Relaxed surfaces of TcMo2 (P42/mmc)

Miller indices refer to the conventional cell with roughly a = 5.0 Å, c = 14.9 Å. A slab's termination, or an adsorbate's site, needn't be the most stable one. Unless it was free, the lattice is the bulk crystal's, which may come from another functional.

A (113) slab (64 Mo and 32 Tc atoms), relaxed in r2SCAN+rVV10 with the first 36 atoms held:
96
Lattice="7.0049 0 0 3.5025 18.2203 0 0 0 25.3175" pbc="T T F"
Mo 2.628 0.517 10.868
Mo 6.131 3.557 10.866
Mo 3.502 5.083 10.874
Mo 6.131 6.593 10.87
Mo 2.628 9.628 10.865
Mo 7.005 11.138 10.861
Mo 2.629 12.664 10.869
Mo 6.131 15.705 10.867
Tc 3.502 17.221 10.868
Tc 1.751 3.051 11.583
Tc 5.254 9.125 11.584
Tc 8.756 15.196 11.582
Mo 7.005 1.018 12.292
Mo 4.376 2.544 12.3
Mo 7.879 5.585 12.298
Tc 3.502 7.101 12.298
Mo 7.879 8.617 12.299
Mo 4.376 11.657 12.297
Mo 7.005 13.183 12.305
Mo 4.377 14.693 12.301
Mo 7.879 17.729 12.296
Tc 5.254 5.076 13.013
Tc 8.756 11.151 13.014
Tc 5.254 17.226 13.015
Mo 2.629 1.537 13.727
Mo 7.005 3.063 13.735
Mo 2.628 4.573 13.731
Mo 6.131 7.609 13.727
Mo 3.502 9.119 13.723
Mo 6.131 10.645 13.731
Mo 9.633 13.685 13.729
Tc 7.005 15.201 13.729
Mo 9.633 16.717 13.729
Tc 5.254 1.031 14.444
Tc 1.751 7.106 14.445
Tc 5.254 13.176 14.443
Tc 1.754 3.04 7.58
Tc 5.246 9.089 7.595
Tc 8.785 15.172 7.575
Mo 5.953 2.65 8.146
Mo 2.837 5.677 8.147
Mo 5.94 14.784 8.142
Mo 6.993 6.85 8.184
Mo 2.368 8.686 8.23
Mo 6.306 11.743 8.158
Mo 3.503 12.944 8.151
Mo 9.839 17.806 8.203
Tc 3.502 0.792 8.278
Tc 5.255 5.053 8.733
Tc 8.744 11.161 8.747
Tc 5.274 17.178 8.748
Mo 0.833 1.562 9.345
Mo 3.513 2.994 9.326
Mo 0.946 4.588 9.332
Tc 6.984 9.065 9.32
Mo 4.432 10.649 9.338
Mo 7.829 13.711 9.34
Mo 7.943 16.72 9.327
Mo 4.33 7.632 9.353
Mo 3.497 15.124 9.357
Tc 5.267 1.02 10.211
Tc 1.743 7.103 10.219
Tc 5.262 13.165 10.207
Mo 0.842 0.502 15.143
Mo 4.412 3.538 15.138
Tc 7.024 5.109 15.13
Mo 4.348 6.58 15.134
Mo 7.914 9.613 15.135
Mo 3.494 11.189 15.134
Mo 7.841 12.654 15.132
Mo 4.42 15.692 15.14
Mo 7.006 17.24 15.131
Tc 1.737 3.056 15.808
Tc 5.247 9.134 15.804
Tc 8.758 15.188 15.793
Mo 3.554 1.113 16.701
Mo 6.175 2.463 16.679
Mo 2.51 5.597 16.671
Mo 7.054 7.212 16.675
Mo 2.682 8.521 16.691
Mo 6.033 11.678 16.669
Tc 3.59 13.258 16.675
Mo 6.173 14.605 16.69
Mo 9.52 17.733 16.685
Tc 5.218 5.134 17.223
Tc 8.758 11.118 17.237
Tc 5.253 17.247 17.257
Tc 3.497 3.344 17.663
Mo 7.597 4.498 17.709
Mo 8.193 13.546 17.707
Mo 3.505 15.467 17.718
Mo 1.116 1.414 17.764
Mo 4.622 7.497 17.807
Mo 6.974 9.401 17.786
Mo 4.144 10.519 17.753
Mo 7.626 16.572 17.767

A (112) slab (64 Mo and 32 Tc atoms), relaxed in r2SCAN+rVV10:
96
Lattice="7.0049 0 0 0 16.4512 0 0 0 26.7239" pbc="T T F"
Mo 5.796 7.795 7.521
Mo 4.711 16.021 7.521
Tc 5.216 2.228 7.817
Mo 3.47 6.144 7.843
Tc 5.291 10.453 7.817
Mo 0.033 14.37 7.843
Mo 6.371 4.987 8
Mo 4.136 13.213 8
Mo 2.433 1.857 8.445
Mo 1.07 10.083 8.445
Tc 1.753 4.459 8.62
Tc 1.749 12.685 8.62
Tc 0.086 0.231 8.666
Tc 3.417 8.457 8.666
Mo 0.824 7.219 8.753
Mo 2.679 15.444 8.753
Mo 4.435 4.119 9.31
Mo 6.073 12.345 9.31
Mo 0.002 2.555 9.561
Mo 3.5 10.781 9.561
Tc 5.256 6.766 9.745
Tc 5.252 14.992 9.745
Mo 4.337 1.167 9.89
Mo 6.171 9.393 9.89
Mo 2.559 6.375 10.47
Mo 0.943 14.6 10.47
Mo 6.996 4.871 10.708
Mo 3.511 13.097 10.708
Tc 1.768 0.751 10.77
Tc 1.735 8.977 10.77
Mo 2.638 3.396 10.972
Mo 0.864 11.621 10.972
Mo 6.149 0.41 11.518
Mo 4.359 8.635 11.518
Tc 5.264 3.002 11.769
Tc 7 7.126 11.767
Tc 5.244 11.228 11.769
Tc 3.508 15.351 11.767
Mo 4.349 5.606 12.037
Mo 6.159 13.831 12.037
Mo 0.883 2.632 12.564
Mo 2.62 10.857 12.564
Mo 3.506 1.133 12.834
Mo 7.002 9.359 12.834
Tc 1.736 5.254 12.855
Tc 1.766 13.48 12.855
Mo 2.645 7.857 13.135
Mo 0.858 16.083 13.135
Mo 6.147 4.889 13.589
Mo 4.36 13.114 13.589
Mo 3.499 3.387 13.89
Tc 5.239 7.492 13.869
Mo 0.003 11.613 13.89
Tc 5.268 15.717 13.869
Mo 6.122 1.889 14.16
Mo 4.385 10.114 14.16
Mo 0.846 7.14 14.687
Mo 2.656 15.366 14.687
Tc 1.741 1.518 14.954
Tc 3.497 5.62 14.957
Tc 1.761 9.744 14.954
Tc 0.005 13.846 14.957
Mo 0.856 4.111 15.206
Mo 2.646 12.336 15.206
Mo 4.367 1.125 15.752
Mo 6.141 9.35 15.752
Tc 5.237 3.769 15.954
Mo 3.494 7.875 16.016
Tc 5.27 11.995 15.954
Mo 0.009 16.1 16.016
Mo 6.062 6.371 16.254
Mo 4.446 14.597 16.254
Mo 2.668 3.353 16.834
Mo 0.834 11.579 16.834
Tc 1.753 5.98 16.979
Tc 1.749 14.205 16.979
Mo 7.003 1.965 17.163
Mo 3.505 10.191 17.163
Mo 2.57 0.401 17.414
Mo 0.932 8.627 17.414
Mo 4.326 5.527 17.971
Mo 6.181 13.753 17.971
Tc 5.252 0.061 18.104
Tc 6.919 4.289 18.058
Tc 5.256 8.287 18.104
Tc 3.588 12.515 18.058
Mo 4.572 2.663 18.279
Mo 5.935 10.888 18.279
Mo 2.869 7.759 18.724
Mo 0.634 15.984 18.724
Tc 1.789 2.293 18.907
Mo 6.972 6.602 18.881
Tc 1.714 10.518 18.907
Mo 3.535 14.827 18.881
Mo 2.294 4.951 19.203
Mo 1.208 13.176 19.203

A (111) slab (64 Mo and 32 Tc atoms), relaxed in r2SCAN+rVV10 with the first 36 atoms held:
96
Lattice="7.0049 0 0 3.5025 15.2918 0 0 0 27.9352" pbc="T T F"
Mo 6.131 6.243 11.55
Tc 3.502 10.065 11.552
Mo 6.131 13.887 11.554
Tc 5.254 3.628 11.836
Mo 4.377 1.012 12.122
Mo 7.879 8.659 12.119
Mo 3.502 12.469 12.117
Tc 1.751 6.041 12.404
Mo 2.628 3.424 12.689
Mo 6.131 11.071 12.686
Mo 3.502 14.906 12.691
Tc 5.254 8.455 12.972
Tc 7.005 2.018 13.256
Mo 4.376 5.84 13.258
Mo 7.878 13.487 13.254
Tc 8.756 10.873 13.541
Mo 2.628 0.612 13.824
Mo 7.005 4.422 13.822
Mo 2.628 8.257 13.827
Tc 5.254 13.286 14.109
Mo 4.377 3.024 14.391
Mo 7.005 6.859 14.395
Mo 4.377 10.669 14.394
Tc 5.254 0.408 14.677
Mo 2.629 5.44 14.959
Tc 7.005 9.263 14.961
Mo 9.634 13.085 14.963
Tc 1.751 2.826 15.246
Mo 0.874 0.21 15.531
Mo 4.377 7.857 15.528
Mo 7.005 11.667 15.527
Tc 5.254 5.239 15.813
Mo 6.131 2.622 16.099
Mo 2.628 10.268 16.096
Mo 7.005 14.103 16.1
Tc 8.756 7.653 16.381
Tc 5.042 14.938 7.56
Mo 4.709 12.322 7.784
Mo 3.924 4.403 7.949
Mo 6.943 8.268 7.99
Tc 5.373 1.901 8.069
Mo 9.425 14.68 8.191
Mo 2.837 7.118 8.268
Tc 6.973 10.741 8.395
Tc 1.575 4.46 8.519
Mo 1.021 1.815 8.677
Mo 4.263 9.573 8.732
Mo 7.087 13.168 8.775
Tc 5.205 6.785 8.952
Mo 9.654 11.961 9.146
Mo 3.462 0.335 9.268
Mo 6.051 4.214 9.254
Tc 8.854 9.33 9.464
Mo 7.933 6.634 9.797
Mo 4.31 14.331 9.826
Tc 3.482 2.763 9.908
Tc 5.236 11.688 10.178
Mo 6.155 1.434 10.359
Mo 6.089 9.048 10.421
Mo 3.478 5.201 10.48
Tc 8.756 14.104 10.742
Mo 7.86 3.805 10.983
Mo 3.503 7.667 10.971
Mo 7.948 11.464 10.99
Tc 1.764 1.198 11.293
Tc 3.49 1.199 16.686
Mo 7.891 5.04 16.697
Mo 4.391 12.693 16.697
Tc 5.24 10.065 16.903
Mo 3.503 3.619 17.239
Mo 6.155 7.462 17.231
Mo 9.579 15.112 17.223
Tc 8.715 12.464 17.489
Mo 3.529 6.091 17.744
Mo 0.916 2.231 17.794
Mo 7.826 9.831 17.838
Tc 5.29 14.893 18.047
Mo 6.078 4.659 18.43
Tc 3.493 8.529 18.359
Mo 6.137 12.21 18.515
Tc 5.164 1.982 18.75
Mo 3.534 10.953 18.881
Mo 7.962 7.056 18.963
Mo 7.865 14.634 19.055
Tc 1.796 4.471 19.271
Mo 5.945 9.479 19.428
Mo 3.427 13.388 19.408
Mo 2.755 1.728 19.475
Tc 5.422 6.851 19.696
Tc 7.017 0.556 19.798
Mo 4.187 4.17 19.955
Mo 8.118 11.915 19.973
Tc 8.578 9.356 20.115
Mo 7.093 2.989 20.267
Mo 3.077 6.817 20.282
Mo 5.851 14.164 20.337
